Relaxed structures: Pnnm RuP2(010) on P42/mnm TiO2(110)

4 cells of RuP2(010) on 3 of TiO2(110), with [001] along [001]; the film is strained by +2.4% and −4.7% in the plane and +1.1% along its normal. The learned potential PET-MAD placed the film on the substrate, for up to three pairs of terminations. DFT then relaxed up to 6 Å on each side of the interface, with the rest of the substrate held and the rest of the film rigid, and the same atoms of each slab alone.

The interface (72 O, 64 P, 32 Ru and 36 Ti atoms), relaxed in r2SCAN+rVV10:
204
Lattice="2.9574 0 0 0 19.463 0 0 0 56" pbc="T T F"
O 0.01 6.484 6.739
O 0.01 12.972 6.739
O 0.01 19.46 6.739
Ti 1.497 0.003 7.801
Ti 1.497 6.491 7.801
Ti 1.497 12.979 7.801
O 1.484 2.026 7.867
O 1.485 4.46 7.872
O 1.484 8.514 7.867
O 1.485 10.948 7.872
O 1.484 15.001 7.867
O 1.485 17.436 7.872
Ti 0.004 3.245 8.194
Ti 0.004 9.732 8.194
Ti 0.004 16.22 8.194
O 0 0.003 9.277
O 0 6.491 9.277
O 0 12.978 9.277
O 0 3.242 9.991
O 0 9.73 9.991
O 0 16.218 9.991
Ti 0.012 -0.001 11.129
Ti 0.012 6.487 11.129
Ti 0.012 12.974 11.129
O 1.478 1.298 11.238
O 1.478 5.187 11.238
O 1.478 7.786 11.238
O 1.478 11.675 11.238
O 1.478 14.273 11.238
O 1.478 18.162 11.238
Ti 1.478 3.243 11.35
Ti 1.478 9.731 11.35
Ti 1.478 16.218 11.35
O 0 3.244 12.526
O 0 9.732 12.526
O 0 16.219 12.526
O 0 0 13.23
O 0 6.488 13.23
O 0 12.975 13.23
Ti 1.479 0 14.499
O 1.479 1.974 14.499
Ti 0 3.244 14.499
O 1.479 4.514 14.499
Ti 1.479 6.488 14.499
O 1.479 8.462 14.499
Ti 0 9.732 14.499
O 1.479 11.001 14.499
Ti 1.479 12.975 14.499
O 1.479 14.949 14.499
Ti 0 16.219 14.499
O 1.479 17.489 14.499
O 0 0 15.769
O 0 6.488 15.769
O 0 12.975 15.769
O 0 3.244 16.474
O 0 9.732 16.474
O 0 16.219 16.474
Ti 0 0 17.743
O 1.479 1.27 17.743
Ti 1.479 3.244 17.743
O 1.479 5.218 17.743
Ti 0 6.488 17.743
O 1.479 7.758 17.743
Ti 1.479 9.732 17.743
O 1.479 11.705 17.743
Ti 0 12.975 17.743
O 1.479 14.245 17.743
Ti 1.479 16.219 17.743
O 1.479 18.193 17.743
O 0 3.244 19.013
O 0 9.732 19.013
O 0 16.219 19.013
O 0 0 19.717
O 0 6.488 19.717
O 0 12.975 19.717
Ti 0.009 9.716 20.931
Ti 1.482 12.97 20.925
Ti 0.01 16.224 20.918
Ti 1.483 0.015 20.96
O 1.478 1.944 20.992
Ti 0.001 3.24 21.009
O 1.478 4.535 20.986
Ti 1.482 6.463 20.955
O 1.486 8.469 21.004
O 1.486 11.002 21.029
O 1.487 14.933 21.017
O 1.487 17.475 20.999
O 0.005 6.548 22.298
O 0.009 12.958 22.261
O 0.006 19.393 22.32
O 2.947 3.245 22.905
O 0.031 16.236 23.009
O 0.026 9.677 23.07
Ti 0.028 12.968 24.074
Ti 0.02 0.013 24.194
O 1.495 1.227 24.244
O 1.49 5.265 24.235
Ti 0.016 6.487 24.179
Ti 1.505 9.741 24.233
Ti 1.51 16.215 24.169
Ti 1.45 3.271 24.259
O 1.507 11.695 24.287
O 1.508 14.189 24.263
O 1.498 7.785 24.521
O 1.501 18.133 24.524
O 2.925 3.292 25.409
O 0.044 15.875 25.582
O 0.042 9.953 25.714
P 0.104 1.049 26.93
P 0.083 6.08 26.936
P 0.071 10.868 27.052
P 0.078 16.005 27.163
Ru 1.564 12.526 27.675
Ru 1.612 2.787 27.785
Ru 1.571 7.687 27.849
Ru 1.566 17.559 27.909
P 0.116 4.465 28.444
P 0.084 14.197 28.411
P 0.091 9.324 28.574
P 0.091 19.199 28.611
P 1.586 2.136 29.912
P 1.584 6.968 29.945
P 1.575 11.842 29.879
P 1.576 16.731 29.985
Ru 0.104 0.504 30.741
Ru 0.109 5.328 30.677
Ru 0.099 10.202 30.697
Ru 0.098 15.063 30.657
P 1.579 13.411 31.43
P 1.586 3.694 31.458
P 1.58 8.564 31.47
P 1.583 18.317 31.495
P 0.105 1.251 32.908
P 0.105 6.117 32.908
P 0.105 10.982 32.908
P 0.105 15.848 32.908
Ru 1.584 2.9 33.668
Ru 1.584 7.766 33.668
Ru 1.584 12.632 33.668
Ru 1.584 17.497 33.668
P 0.107 4.552 34.43
P 0.107 9.418 34.43
P 0.107 14.284 34.43
P 0.107 19.15 34.43
P 1.591 2.119 35.885
P 1.591 6.985 35.885
P 1.591 11.851 35.885
P 1.591 16.717 35.885
Ru 0.111 0.47 36.646
Ru 0.111 5.335 36.646
Ru 0.111 10.201 36.646
Ru 0.111 15.067 36.646
P 1.588 3.685 37.409
P 1.588 8.55 37.409
P 1.588 13.416 37.409
P 1.588 18.282 37.409
P 0.105 1.251 38.863
P 0.105 6.117 38.863
P 0.105 10.982 38.863
P 0.105 15.848 38.863
Ru 1.584 2.9 39.624
Ru 1.584 7.766 39.624
Ru 1.584 12.632 39.624
Ru 1.584 17.497 39.624
P 0.107 4.552 40.385
P 0.107 9.418 40.385
P 0.107 14.284 40.385
P 0.107 19.15 40.385
P 1.591 2.119 41.84
P 1.591 6.985 41.84
P 1.591 11.851 41.84
P 1.591 16.717 41.84
Ru 0.111 0.47 42.601
Ru 0.111 5.335 42.601
Ru 0.111 10.201 42.601
Ru 0.111 15.067 42.601
P 1.588 3.685 43.364
P 1.588 8.55 43.364
P 1.588 13.416 43.364
P 1.588 18.282 43.364
P 0.11 1.243 44.838
P 0.11 6.109 44.838
P 0.11 10.975 44.838
P 0.11 15.841 44.838
Ru 1.588 2.896 45.555
Ru 1.588 7.762 45.555
Ru 1.588 12.628 45.555
Ru 1.588 17.493 45.555
P 0.111 4.529 46.386
P 0.111 9.395 46.386
P 0.111 14.26 46.386
P 0.111 19.126 46.386
P 1.588 2.09 47.76
P 1.588 6.955 47.76
P 1.588 11.821 47.76
P 1.588 16.687 47.76
Ru 0.11 0.447 48.478
Ru 0.11 5.313 48.478
Ru 0.11 10.179 48.478
Ru 0.11 15.045 48.478
P 1.58 3.62 49.304
P 1.58 8.486 49.304
P 1.58 13.352 49.304
P 1.58 18.218 49.304

The strained slab of Pnnm RuP2(010) alone (64 P and 32 Ru atoms), relaxed in r2SCAN+rVV10:
96
Lattice="2.9574 0 0 0 19.463 0 0 0 35.84" pbc="T T F"
P 0.16 1.165 6.68
P 0.16 6.031 6.679
P 0.16 10.896 6.679
P 0.16 15.762 6.68
Ru 1.639 2.814 7.622
Ru 1.639 7.68 7.622
Ru 1.639 12.545 7.622
Ru 1.639 17.411 7.622
P 0.16 4.519 8.262
P 0.16 9.385 8.262
P 0.16 14.251 8.262
P 0.16 19.116 8.262
P 1.638 2.094 9.703
P 1.639 6.959 9.703
P 1.638 11.825 9.703
P 1.638 16.691 9.703
Ru 0.16 0.45 10.487
Ru 0.16 5.316 10.487
Ru 0.16 10.181 10.487
Ru 0.16 15.047 10.487
P 1.638 3.674 11.241
P 1.638 8.539 11.241
P 1.638 13.405 11.241
P 1.638 18.271 11.241
P 0.161 1.23 12.693
P 0.161 6.096 12.693
P 0.161 10.961 12.693
P 0.161 15.827 12.693
Ru 1.64 2.879 13.453
Ru 1.64 7.745 13.453
Ru 1.64 12.611 13.453
Ru 1.64 17.476 13.453
P 0.164 4.531 14.215
P 0.164 9.397 14.215
P 0.164 14.263 14.215
P 0.164 19.129 14.215
P 1.647 2.099 15.67
P 1.647 6.964 15.67
P 1.647 11.83 15.67
P 1.647 16.696 15.67
Ru 0.168 0.449 16.431
Ru 0.168 5.314 16.431
Ru 0.168 10.18 16.431
Ru 0.168 15.046 16.431
P 1.644 3.664 17.194
P 1.644 8.53 17.194
P 1.644 13.395 17.194
P 1.644 18.261 17.194
P 0.161 1.23 18.648
P 0.161 6.096 18.648
P 0.161 10.961 18.648
P 0.161 15.827 18.648
Ru 1.64 2.879 19.408
Ru 1.64 7.745 19.408
Ru 1.64 12.611 19.408
Ru 1.64 17.476 19.408
P 0.164 4.531 20.17
P 0.164 9.397 20.17
P 0.164 14.263 20.17
P 0.164 19.129 20.17
P 1.647 2.099 21.625
P 1.647 6.964 21.625
P 1.647 11.83 21.625
P 1.647 16.696 21.625
Ru 0.168 0.449 22.386
Ru 0.168 5.314 22.386
Ru 0.168 10.18 22.386
Ru 0.168 15.046 22.386
P 1.644 3.664 23.149
P 1.644 8.53 23.149
P 1.644 13.395 23.149
P 1.644 18.261 23.149
P 0.167 1.222 24.623
P 0.167 6.088 24.623
P 0.167 10.954 24.623
P 0.167 15.82 24.623
Ru 1.644 2.875 25.34
Ru 1.644 7.741 25.34
Ru 1.644 12.607 25.34
Ru 1.644 17.472 25.34
P 0.167 4.508 26.17
P 0.167 9.374 26.17
P 0.167 14.239 26.17
P 0.167 19.105 26.17
P 1.644 2.068 27.544
P 1.644 6.934 27.544
P 1.644 11.8 27.544
P 1.644 16.666 27.544
Ru 0.166 0.426 28.262
Ru 0.166 5.292 28.262
Ru 0.166 10.158 28.262
Ru 0.166 15.024 28.262
P 1.637 3.599 29.088
P 1.637 8.465 29.088
P 1.637 13.331 29.088
P 1.637 18.197 29.088
